Relaxed structures: Pa-3 PtAs2(100) on R-3m LaCuO2(01-12)

2 cells of PtAs2(100) on 3 of LaCuO2(01-12), with [010] along [01-1-1]; the film is strained by +1.0% and −4.1% in the plane and +1.2% along its normal. The learned potential PET-MAD placed the film on the substrate, for up to three pairs of terminations. DFT then relaxed up to 6 Å on each side of the interface, with the rest of the substrate held and the rest of the film rigid, and the same atoms of each slab alone.

The interface (64 As, 18 Cu, 18 La, 36 O and 32 Pt atoms), relaxed in r2SCAN+rVV10:
168
Lattice="0 6.0539 0 -11.4957 0 0 0 0 53.76" pbc="T T F"
O -11.492 4.649 6.524
O -7.66 4.649 6.524
O -3.828 4.649 6.524
La -9.576 5.849 7.008
La -5.744 5.849 7.008
La -1.912 5.849 7.008
Cu -11.489 2.964 7.099
Cu -7.657 2.964 7.099
Cu -3.825 2.964 7.099
O -11.491 1.242 7.603
O -7.659 1.242 7.603
O -3.827 1.242 7.603
O -9.575 5.856 9.358
O -5.743 5.856 9.358
O -1.911 5.856 9.358
La -7.663 1.182 10.001
La -3.832 1.182 10.001
La 0 1.182 10.001
Cu -9.576 4.185 10.027
Cu -5.744 4.185 10.027
Cu -1.912 4.185 10.027
O -9.579 2.508 10.672
O -5.747 2.508 10.672
O -1.915 2.508 10.672
O -7.664 1.064 12.435
O -3.832 1.064 12.435
O 0 1.064 12.435
La -9.58 2.416 13.093
La -5.748 2.416 13.093
La -1.916 2.416 13.093
Cu -7.664 5.443 13.093
Cu -3.832 5.443 13.093
Cu 0 5.443 13.093
O -7.664 3.768 13.751
O -3.832 3.768 13.751
O 0 3.768 13.751
O -9.58 2.276 15.524
O -5.748 2.276 15.524
O -1.916 2.276 15.524
Cu -9.58 0.602 16.182
Cu -5.748 0.602 16.182
Cu -1.916 0.602 16.182
La -7.664 3.629 16.182
La -3.832 3.629 16.182
La 0 3.629 16.182
O -9.58 4.981 16.84
O -5.748 4.981 16.84
O -1.916 4.981 16.84
O -7.687 3.527 18.624
O -3.812 3.494 18.636
O -11.49 3.553 18.636
La -1.906 4.94 19.247
Cu -7.654 1.879 19.35
La -5.757 4.855 19.275
La -9.578 4.969 19.269
Cu -3.829 1.854 19.383
Cu -0.006 1.911 19.38
O -7.599 0.205 20.014
O -0.035 0.224 20.023
O -3.857 0.176 20.055
O -5.799 4.546 21.634
O -9.556 4.67 21.604
O -1.874 4.689 21.613
Cu -9.627 2.92 22
Cu -1.973 3.014 22.214
O -9.618 1.187 22.38
Cu -5.664 2.889 22.403
La -3.872 5.816 22.398
La -11.43 5.953 22.418
La -7.679 6.011 22.394
O -5.566 1.145 23.022
O -2.102 1.417 23.097
As -10.578 3.616 24.637
As -7.756 2.267 24.671
As -4.842 3.66 24.709
As -1.914 2.079 24.83
Pt -5.586 1.415 25.42
Pt -2.657 4.355 25.443
Pt -11.246 1.397 25.502
Pt -8.433 4.431 25.48
As -9.027 0.708 26.024
As -6.205 5.134 26.042
As -0.411 5.112 26.006
As -3.347 0.585 26.058
As -6.259 2.076 27.668
As -9.157 3.682 27.71
As -3.41 3.662 27.705
As -0.515 2.121 27.751
Pt -8.485 1.368 28.404
Pt -2.754 1.355 28.404
Pt -11.376 4.414 28.428
Pt -5.632 4.398 28.396
As -4.989 0.642 29.118
As -10.719 0.66 29.133
As -7.862 5.11 29.126
As -2.111 5.105 29.123
As -7.866 2.079 30.709
As -2.118 2.079 30.709
As -10.743 3.683 30.704
As -4.995 3.683 30.704
Pt -11.379 1.362 31.432
Pt -5.631 1.362 31.432
Pt -8.504 4.392 31.43
Pt -2.756 4.392 31.43
As -9.144 0.649 32.152
As -3.396 0.649 32.152
As -6.262 5.093 32.153
As -0.514 5.093 32.153
As -6.264 2.069 33.738
As -0.517 2.069 33.738
As -9.144 3.675 33.741
As -3.396 3.675 33.741
Pt -8.504 1.362 34.464
Pt -2.756 1.362 34.464
Pt -11.381 4.391 34.462
Pt -5.633 4.391 34.462
As -10.746 0.659 35.19
As -4.998 0.659 35.19
As -7.866 5.105 35.186
As -2.118 5.105 35.186
As -7.866 2.079 36.775
As -2.118 2.079 36.775
As -10.743 3.683 36.77
As -4.995 3.683 36.77
Pt -11.379 1.362 37.498
Pt -5.631 1.362 37.498
Pt -8.504 4.392 37.496
Pt -2.756 4.392 37.496
As -9.144 0.649 38.218
As -3.396 0.649 38.218
As -6.262 5.093 38.219
As -0.514 5.093 38.219
As -6.264 2.069 39.804
As -0.517 2.069 39.804
As -9.144 3.675 39.807
As -3.396 3.675 39.807
Pt -8.504 1.362 40.53
Pt -2.756 1.362 40.53
Pt -11.381 4.391 40.528
Pt -5.633 4.391 40.528
As -10.746 0.659 41.255
As -4.998 0.659 41.255
As -7.866 5.105 41.252
As -2.118 5.105 41.252
As -7.868 2.096 42.84
As -2.12 2.096 42.84
As -10.739 3.667 42.838
As -4.991 3.667 42.838
Pt -11.393 1.377 43.558
Pt -5.645 1.377 43.558
Pt -8.518 4.389 43.557
Pt -2.77 4.389 43.557
As -9.157 0.648 44.247
As -3.41 0.648 44.247
As -6.285 5.116 44.243
As -0.537 5.116 44.243
As -6.258 2.079 45.954
As -0.511 2.079 45.954
As -9.136 3.685 45.951
As -3.388 3.685 45.951
Pt -8.523 1.312 46.463
Pt -2.775 1.312 46.463
Pt -11.401 4.453 46.46
Pt -5.653 4.453 46.46
As -10.688 0.586 47.315
As -4.94 0.586 47.315
As -7.817 5.176 47.315
As -2.069 5.176 47.315

The strained slab of Pa-3 PtAs2(100) alone (64 As and 32 Pt atoms), relaxed in r2SCAN+rVV10:
96
Lattice="0 6.0539 0 -11.4957 0 0 0 0 35.84" pbc="T T F"
As -7.682 2.123 6.561
As -1.934 2.123 6.561
As -10.556 3.629 6.56
As -4.808 3.629 6.56
Pt -11.273 1.414 7.458
Pt -5.525 1.414 7.458
Pt -8.399 4.338 7.458
Pt -2.651 4.338 7.458
As -9.008 0.664 7.962
As -3.26 0.664 7.962
As -6.134 5.088 7.961
As -0.386 5.088 7.961
As -6.251 2.087 9.642
As -0.503 2.087 9.642
As -9.125 3.664 9.642
As -3.377 3.664 9.642
Pt -8.47 1.351 10.341
Pt -2.722 1.351 10.341
Pt -11.345 4.4 10.339
Pt -5.597 4.4 10.339
As -10.699 0.642 11.06
As -4.951 0.642 11.06
As -7.825 5.109 11.061
As -2.078 5.109 11.061
As -7.82 2.074 12.649
As -2.072 2.074 12.649
As -10.697 3.676 12.644
As -4.949 3.676 12.644
Pt -11.333 1.356 13.372
Pt -5.585 1.356 13.372
Pt -8.458 4.386 13.37
Pt -2.71 4.386 13.37
As -9.098 0.643 14.092
As -3.35 0.643 14.092
As -6.216 5.087 14.093
As -0.468 5.087 14.093
As -6.218 2.063 15.678
As -0.471 2.063 15.678
As -9.098 3.669 15.681
As -3.35 3.669 15.681
Pt -8.458 1.356 16.404
Pt -2.71 1.356 16.404
Pt -11.335 4.385 16.402
Pt -5.587 4.385 16.402
As -10.7 0.653 17.129
As -4.952 0.653 17.129
As -7.82 5.099 17.125
As -2.072 5.099 17.125
As -7.82 2.074 18.715
As -2.072 2.074 18.715
As -10.697 3.676 18.71
As -4.949 3.676 18.71
Pt -11.333 1.356 19.438
Pt -5.585 1.356 19.438
Pt -8.458 4.386 19.436
Pt -2.71 4.386 19.436
As -9.098 0.643 20.158
As -3.35 0.643 20.158
As -6.216 5.087 20.159
As -0.468 5.087 20.159
As -6.218 2.063 21.744
As -0.471 2.063 21.744
As -9.098 3.669 21.747
As -3.35 3.669 21.747
Pt -8.458 1.356 22.47
Pt -2.71 1.356 22.47
Pt -11.335 4.385 22.468
Pt -5.587 4.385 22.468
As -10.7 0.653 23.195
As -4.952 0.653 23.195
As -7.82 5.099 23.192
As -2.072 5.099 23.192
As -7.822 2.09 24.78
As -2.074 2.09 24.78
As -10.692 3.661 24.778
As -4.945 3.661 24.778
Pt -11.347 1.371 25.498
Pt -5.599 1.371 25.498
Pt -8.472 4.383 25.497
Pt -2.724 4.383 25.497
As -9.111 0.642 26.187
As -3.363 0.642 26.187
As -6.239 5.11 26.183
As -0.491 5.11 26.183
As -6.212 2.073 27.894
As -0.465 2.073 27.894
As -9.09 3.679 27.891
As -3.342 3.679 27.891
Pt -8.477 1.306 28.403
Pt -2.729 1.306 28.403
Pt -11.355 4.447 28.4
Pt -5.607 4.447 28.4
As -10.642 0.58 29.255
As -4.894 0.58 29.255
As -7.771 5.17 29.255
As -2.023 5.17 29.255
